Relaxed structures from a DFT study of gaseous PMe2(NEt2); name: (diethylamino)dimethylphosphine

They can include metastable forms and fragments. An ion may have rearranged or come apart. Learned potentials proposed many of the starting structures.

The neutral form of PMe2(NEt2) (6 C, 16 H, 1 N and 1 P atoms, singlet), relaxed in ωB97X-D3(BJ):
24
pbc="F F F"
P -0.327 1.558 0.09
C -1.695 1.423 1.307
H -1.51 0.66 2.081
H -2.63 1.181 0.782
H -1.822 2.397 1.806
C 1.059 1.812 1.277
H 2.015 1.794 0.732
H 1.093 1.059 2.081
H 0.951 2.806 1.74
C 1.703 -0.172 -2.114
C 0.201 -0.255 -1.84
N -0.16 -0.04 -0.443
C -0.003 -1.184 0.444
C -1.193 -2.142 0.397
H 1.925 -0.386 -3.173
H 2.265 -0.892 -1.5
H 2.079 0.838 -1.884
H -0.326 0.497 -2.448
H -0.186 -1.239 -2.157
H 0.927 -1.73 0.195
H 0.134 -0.824 1.475
H -1.358 -2.524 -0.623
H -2.113 -1.629 0.715
H -1.029 -3.009 1.059

The cation of PMe2(NEt2) (6 C, 16 H, 1 N and 1 P atoms, charge +1, doublet), relaxed in ωB97X-D3(BJ):
24
pbc="F F F"
P -0.669 1.173 0.404
C -0.998 0.944 2.159
H -0.079 0.655 2.692
H -1.783 0.193 2.316
H -1.358 1.907 2.551
C 0.511 2.524 0.206
H 0.748 2.694 -0.853
H 1.431 2.306 0.769
H 0.04 3.435 0.604
C 2.146 -0.402 -1.396
C 0.644 -0.189 -1.527
N -0.026 -0.209 -0.208
C -0.431 -1.535 0.298
C -1.818 -1.952 -0.179
H 2.606 -0.425 -2.395
H 2.376 -1.357 -0.899
H 2.616 0.409 -0.82
H 0.422 0.766 -2.025
H 0.18 -0.973 -2.145
H 0.334 -2.243 -0.052
H -0.371 -1.526 1.395
H -1.881 -1.953 -1.277
H -2.596 -1.274 0.208
H -2.045 -2.968 0.175

The neutral form of PMe(NEt2) (5 C, 13 H, 1 N and 1 P atoms, doublet), relaxed in ωB97X-D3(BJ):
20
pbc="F F F"
P -0.53 1.103 1.538
C -1.182 2.432 0.448
H -1.985 2.093 -0.226
H -1.603 3.204 1.111
H -0.386 2.9 -0.154
C -1.54 -0.799 -1.252
C -0.223 -0.063 -1.004
N 0.125 0.024 0.407
C 0.867 -1.11 0.952
C 2.366 -1.019 0.677
H -2.375 -0.278 -0.759
H -1.502 -1.824 -0.851
H -1.758 -0.863 -2.331
H -0.272 0.949 -1.432
H 0.6 -0.573 -1.532
H 0.455 -2.051 0.545
H 0.692 -1.142 2.04
H 2.781 -0.108 1.133
H 2.575 -0.985 -0.404
H 2.894 -1.892 1.094

The cation of PMe(NEt2) (5 C, 13 H, 1 N and 1 P atoms, charge +1, singlet), relaxed in ωB97X-D3(BJ):
20
pbc="F F F"
P -0.332 1.272 1.398
C -1.18 2.456 0.337
H -2.004 1.999 -0.232
H -1.583 3.251 0.983
H -0.466 2.914 -0.37
C -1.508 -0.854 -1.238
C -0.208 -0.091 -1.013
N 0.084 0.065 0.433
C 0.836 -1.066 1.054
C 2.32 -1.018 0.721
H -2.372 -0.316 -0.821
H -1.473 -1.856 -0.784
H -1.672 -0.98 -2.318
H -0.239 0.903 -1.475
H 0.645 -0.626 -1.452
H 0.363 -1.993 0.696
H 0.678 -1.012 2.141
H 2.78 -0.097 1.11
H 2.51 -1.077 -0.361
H 2.821 -1.876 1.193

The anion of PMe(NEt2) (5 C, 13 H, 1 N and 1 P atoms, charge -1, singlet), relaxed in ωB97X-D3(BJ):
20
pbc="F F F"
P 0.915 -0.89 1.136
C 1.852 -1.549 -0.349
H 1.212 -2.11 -1.055
H 2.623 -2.247 0.029
H 2.37 -0.759 -0.924
C 1.237 2.136 -0.067
C -0.065 1.6 0.517
N -0.236 0.178 0.256
C -1.631 -0.232 0.34
C -1.892 -1.53 -0.417
H 2.076 1.557 0.35
H 1.244 2.02 -1.164
H 1.376 3.205 0.18
H -0.091 1.83 1.608
H -0.915 2.15 0.063
H -1.964 -0.361 1.397
H -2.265 0.569 -0.091
H -1.673 -1.4 -1.49
H -1.228 -2.312 -0.017
H -2.943 -1.855 -0.303
